Relaxed surfaces of RbCsGeCl6 (F-43m)

Miller indices refer to the conventional cell with roughly a = 10.0 Å. A slab's termination, or an adsorbate's site, needn't be the most stable one. Unless it was free, the lattice is the bulk crystal's, which may come from another functional.

A (111) slab (18 Cl, 3 Cs, 3 Ge and 3 Rb atoms), relaxed in r2SCAN+rVV10 with the first 9 atoms held:
27
Lattice="7.0676 0 0 -3.5338 6.1207 0 0 0 30.8066" pbc="T T F"
Cs 0 4.08 13.961
Cl 1.899 1.096 14.068
Cl 5.169 1.096 14.068
Cl 3.534 3.928 14.068
Ge 3.534 2.04 15.403
Cl 3.534 0.152 16.738
Cl 1.899 2.984 16.738
Cl 5.169 2.984 16.738
Rb 0 0 16.846
Cs 0 0 8.186
Cl -1.645 3.131 8.305
Cl 1.645 3.131 8.305
Cl 0 5.98 8.305
Ge 0 4.08 9.613
Cl 0 2.192 10.96
Cl -1.636 5.025 10.96
Cl 1.636 5.025 10.96
Rb 3.534 2.04 11.085
Cs 3.534 2.04 19.728
Cl 0 1.878 19.842
Cl -1.907 5.182 19.842
Cl 1.907 5.182 19.842
Ge 0 0 21.22
Rb 0 4.08 22.383
Cl 1.636 0.945 22.526
Cl 5.431 0.945 22.526
Cl 3.534 4.231 22.526

A (110) slab (18 Cl, 3 Cs, 3 Ge and 3 Rb atoms), relaxed in r2SCAN+rVV10:
27
Lattice="7.0676 0 0 0 9.995 0 0 0 26.7178" pbc="T T F"
Cl 1.65 9.936 8.21
Cl 5.418 9.936 8.21
Cl 0 2.3 9.812
Cs 3.534 2.447 9.784
Ge 0 9.977 9.772
Cl 0 7.664 9.872
Rb 3.534 7.723 10.016
Cl 1.625 0.027 11.48
Cl 5.442 0.027 11.48
Cl 1.903 4.986 11.718
Cl 5.165 4.986 11.718
Rb 0 2.447 13.359
Cl 3.534 2.675 13.359
Ge 3.534 4.974 13.359
Cl 3.534 7.294 13.359
Cs 0 7.519 13.359
Cl 1.903 4.986 15
Cl 5.165 4.986 15
Cl 1.625 0.027 15.238
Cl 5.442 0.027 15.238
Rb 3.534 7.723 16.702
Cl 0 7.664 16.846
Cl 0 2.3 16.906
Cs 3.534 2.447 16.934
Ge 0 9.977 16.946
Cl 1.65 9.936 18.508
Cl 5.418 9.936 18.508

A (331) slab (30 Cl, 5 Cs, 5 Ge and 5 Rb atoms), relaxed in r2SCAN+rVV10 with the first 17 atoms held:
45
Lattice="7.0676 0 0 3.5338 15.4034 0 0 0 28.7351" pbc="T T F"
Rb 7.068 3.243 12.648
Cl 3.534 3.424 12.605
Cl 5.432 10.975 12.776
Cl 8.703 10.975 12.776
Cl 1.899 6.05 13.666
Cl 5.169 6.05 13.666
Cl 7.068 13.601 13.837
Cs 3.534 13.782 13.794
Ge 7.068 11.35 14.368
Rb 3.534 8.918 14.941
Cl 7.068 9.099 14.898
Cl 1.635 1.246 15.069
Cl 5.432 1.246 15.069
Cl 5.432 11.725 15.959
Cl 8.703 11.725 15.959
Cl 7.068 3.872 16.13
Cs 3.534 4.054 16.087
Cl 5.184 14.992 8.236
Cl 8.951 14.992 8.236
Cs 3.534 2.429 9.171
Cl 7.068 2.249 9.252
Ge 3.534 15.395 9.75
Cl 3.534 13.156 10.371
Cl 1.892 5.289 10.493
Cl 5.176 5.289 10.493
Rb 7.068 13.27 10.479
Cl 1.623 0.421 11.399
Cl 5.444 0.421 11.399
Cs 7.068 8.056 11.507
Cl 3.534 7.935 11.564
Ge 3.534 5.673 12.062
Ge 7.068 1.615 16.696
Rb 7.068 14.767 17.022
Cl 3.534 14.761 17.196
Cl 1.909 6.944 17.319
Cl 5.159 6.944 17.319
Cl 1.634 1.987 18.262
Cl 5.433 1.987 18.262
Cl 3.534 9.545 18.419
Cs 7.068 9.666 18.429
Ge 3.534 7.286 18.988
Rb 7.068 4.984 19.311
Cl 3.534 5.018 19.425
Cl 1.885 7.61 20.52
Cl 5.182 7.61 20.52

A (211) slab (30 Cl, 5 Cs, 5 Ge and 5 Rb atoms), relaxed in r2SCAN+rVV10 with the first 18 atoms held:
45
Lattice="7.0676 0 0 0 17.3119 0 0 0 27.5252" pbc="T T F"
Cl 0 10.206 12.118
Cs 3.534 1.443 12.27
Ge 3.534 5.771 12.27
Rb 3.534 10.099 12.27
Cl 0 1.335 12.423
Cl 1.899 7.106 13.214
Cl 5.169 7.106 13.214
Cl 1.635 15.977 13.367
Cl 5.432 15.977 13.367
Cl 3.534 4.436 14.159
Ge 0 0 14.311
Rb 0 4.328 14.311
Cs 0 12.984 14.311
Cl 3.534 12.876 14.463
Cl 1.635 1.335 15.255
Cl 5.432 1.335 15.255
Cl 1.899 10.206 15.407
Cl 5.169 10.206 15.407
Cl 0 13.035 8.403
Cs 3.534 13.287 8.392
Cl 1.642 10.309 9.279
Cl 5.425 10.309 9.279
Cl 3.534 16.236 9.856
Cs 0 7.245 10.212
Ge 0 11.586 10.25
Cl 3.534 7.15 10.403
Rb 0 15.842 10.425
Cl 1.631 12.898 11.235
Cl 5.437 12.898 11.235
Cl 1.888 4.459 11.34
Cl 5.179 4.459 11.34
Rb 3.534 15.864 16.158
Cl 0 15.972 16.194
Cl 0 7.265 16.26
Cs 3.534 7.206 16.352
Ge 3.534 11.564 16.381
Cl 1.9 12.886 17.303
Cl 5.167 12.886 17.303
Cl 1.557 4.529 17.559
Cl 5.511 4.529 17.559
Ge 0 6.043 18.093
Rb 0 10.151 18.208
Cl 3.534 10.21 18.246
Cl 1.555 7.151 19.287
Cl 5.513 7.151 19.287
